Relaxed surfaces of MnTi2O6 (P42/mnm)

Miller indices refer to the conventional cell with roughly a = 4.5 Å, c = 8.8 Å. A slab's termination, or an adsorbate's site, needn't be the most stable one. Unless it was free, the lattice is the bulk crystal's, which may come from another functional.

A (110) slab with NH3 added as an adsorbate (H3Mn12NO72Ti24, net moment 2 μB), relaxed in r2SCAN+U with the first 36 atoms held:
112
Lattice="8.8162 0 0 0 12.8209 0 0 0 23.6864" pbc="T T F"
O 1.377 3.199 6.113
O 4.423 3.204 6.144
O 7.447 3.203 6.119
O 1.363 9.614 6.12
O 4.386 9.615 6.144
O 7.434 9.609 6.112
Mn 4.403 0.004 7.224
O 0.011 1.242 7.206
O 2.887 1.23 7.161
O 5.902 1.192 7.162
Ti 5.988 3.208 7.161
O 0.011 5.168 7.204
O 2.889 5.183 7.154
O 5.903 5.22 7.158
Mn 4.407 6.414 7.224
O 2.907 7.602 7.16
O 5.922 7.64 7.16
O 8.8 7.652 7.207
Ti 2.824 9.618 7.161
O 2.907 11.63 7.158
O 5.921 11.594 7.153
O 8.798 11.579 7.203
Ti 3.094 3.207 7.337
Mn 8.808 3.205 7.338
Mn 0.003 9.614 7.338
Ti 5.718 9.619 7.338
Ti 7.33 0.006 7.525
Ti 1.48 6.415 7.526
Ti 7.333 6.404 7.525
Ti 1.477 12.814 7.525
O 1.43 3.207 8.634
O 7.39 3.207 8.597
O 1.418 9.617 8.598
O 7.377 9.618 8.633
O 4.406 3.208 8.683
O 4.402 9.617 8.682
O 1.432 6.402 9.349
O 7.375 6.396 9.349
O 4.408 12.814 9.335
O 4.408 6.399 9.358
O 1.417 12.811 9.352
O 7.387 12.816 9.353
Ti 1.48 3.198 10.532
Ti 7.332 9.614 10.541
O 2.958 1.946 10.593
O 5.853 1.948 10.59
O 8.807 1.887 10.59
Mn 4.404 3.192 10.649
Ti 7.327 3.202 10.598
O 2.963 4.45 10.622
O 5.849 4.449 10.62
O 8.807 4.514 10.596
Ti 3.028 6.397 10.608
Ti 5.782 6.407 10.617
Mn 8.812 6.411 10.575
O 8.813 8.297 10.574
O 2.965 8.362 10.585
O 5.845 8.363 10.597
Ti 1.482 9.608 10.642
Mn 4.404 9.611 10.593
O 2.963 10.857 10.587
O 5.847 10.858 10.601
O 8.812 10.927 10.602
Ti 3.025 12.817 10.588
Ti 5.784 12.817 10.597
Mn 8.811 12.815 10.6
O 1.411 6.42 11.813
O 7.4 6.424 11.818
O 1.424 12.817 11.841
O 4.401 12.809 11.846
O 7.386 12.816 11.846
O 4.402 6.427 11.894
O 4.403 3.15 12.523
O 4.403 9.613 12.505
O 1.438 3.179 12.564
O 7.374 3.177 12.556
O 1.434 9.599 12.554
O 7.393 9.597 12.588
Ti 1.473 6.389 13.631
Ti 7.336 6.401 13.639
Ti 1.479 12.817 13.669
Ti 7.332 12.814 13.675
Mn 8.81 9.602 13.844
Mn 0.007 3.194 13.878
Ti 2.835 3.178 13.892
Ti 5.973 3.181 13.92
O 2.914 5.196 13.898
O 5.901 5.191 13.888
O 8.814 5.17 13.948
Ti 3.095 9.6 13.854
O 0.002 1.222 13.99
O 2.929 1.188 14.045
O 5.885 1.195 14.041
Mn 4.405 6.386 13.999
O 0.016 7.648 13.971
O 2.906 7.612 14.014
O 5.893 7.585 14.01
Ti 5.99 9.602 14.022
O 0.013 11.566 13.983
O 2.887 11.574 14.039
O 5.912 11.604 14.021
Mn 4.406 12.793 13.951
O 1.419 3.217 15.024
O 7.395 3.218 15.023
O 4.428 9.587 15.049
O 1.386 9.583 15.073
O 7.446 9.591 15.068
O 4.407 3.323 15.151
H 4.409 4.174 15.654
N 4.406 6.135 15.899
H 3.572 6.605 16.25
H 5.182 6.69 16.258

A (110) slab with NH3 added as an adsorbate (H3Mn12NO72Ti24, net moment 2 μB), relaxed in r2SCAN+U with the first 36 atoms held:
112
Lattice="8.8162 0 0 0 12.8209 0 0 0 23.6864" pbc="T T F"
O 1.377 3.199 6.113
O 4.423 3.204 6.144
O 7.447 3.203 6.119
O 1.363 9.614 6.12
O 4.386 9.615 6.144
O 7.434 9.609 6.112
Mn 4.403 0.004 7.224
O 0.011 1.242 7.206
O 2.887 1.23 7.161
O 5.902 1.192 7.162
Ti 5.988 3.208 7.161
O 0.011 5.168 7.204
O 2.889 5.183 7.154
O 5.903 5.22 7.158
Mn 4.407 6.414 7.224
O 2.907 7.602 7.16
O 5.922 7.64 7.16
O 8.8 7.652 7.207
Ti 2.824 9.618 7.161
O 2.907 11.63 7.158
O 5.921 11.594 7.153
O 8.798 11.579 7.203
Ti 3.094 3.207 7.337
Mn 8.808 3.205 7.338
Mn 0.003 9.614 7.338
Ti 5.718 9.619 7.338
Ti 7.33 0.006 7.525
Ti 1.48 6.415 7.526
Ti 7.333 6.404 7.525
Ti 1.477 12.814 7.525
O 1.43 3.207 8.634
O 7.39 3.207 8.597
O 1.418 9.617 8.598
O 7.377 9.618 8.633
O 4.406 3.208 8.683
O 4.402 9.617 8.682
O 4.407 12.808 9.333
O 1.439 6.407 9.353
O 4.409 6.406 9.372
O 7.37 6.403 9.354
O 1.419 12.805 9.352
O 7.386 12.809 9.353
Ti 7.329 9.616 10.54
Ti 3.025 0 10.585
Ti 5.783 0.004 10.594
O 2.966 1.945 10.586
O 5.846 1.948 10.583
O 8.807 1.88 10.581
Ti 1.48 3.192 10.573
Mn 4.406 3.195 10.64
Ti 7.33 3.197 10.644
O 2.97 4.464 10.62
O 5.843 4.463 10.619
O 8.807 4.525 10.589
Ti 3.011 6.394 10.593
Ti 5.8 6.398 10.6
Mn 8.813 6.406 10.572
O 8.815 8.296 10.573
O 2.964 8.357 10.588
O 5.845 8.357 10.6
Ti 1.478 9.611 10.634
Mn 4.404 9.609 10.589
O 2.962 10.853 10.588
O 5.847 10.854 10.602
O 8.814 10.922 10.603
Mn 8.811 12.817 10.596
O 1.41 6.421 11.809
O 7.403 6.428 11.815
O 1.423 12.816 11.837
O 4.4 12.805 11.846
O 7.387 12.816 11.841
O 4.402 6.439 11.934
O 1.433 3.177 12.546
O 4.405 3.152 12.509
O 7.379 3.174 12.537
O 4.405 9.615 12.503
O 1.433 9.597 12.559
O 7.397 9.595 12.591
Ti 1.467 6.381 13.618
Ti 7.346 6.405 13.625
Ti 7.33 -0.001 13.668
Ti 1.471 12.819 13.663
Ti 3.092 9.61 13.837
Mn 8.809 9.607 13.846
Mn 0.003 3.194 13.863
O 2.935 5.214 13.882
O 5.882 5.213 13.874
O 8.81 5.177 13.941
Mn 4.409 6.395 13.862
Mn 4.402 12.78 13.949
O 2.919 1.164 14.044
O 5.887 1.172 14.037
O 8.815 1.216 13.991
Ti 2.904 3.165 13.956
Ti 5.884 3.17 13.978
O 0.021 7.646 13.97
O 2.913 7.609 13.984
O 5.886 7.586 13.981
Ti 5.985 9.616 14.02
O 0.008 11.556 13.984
O 2.88 11.562 14.043
O 5.911 11.594 14.024
O 1.419 3.235 15.013
O 7.385 3.233 15.006
O 4.422 9.566 15.048
O 4.4 3.292 15.067
O 1.38 9.568 15.08
O 7.44 9.574 15.071
N 4.408 6.169 15.865
H 4.399 5.151 15.996
H 3.587 6.596 16.278
H 5.235 6.584 16.279
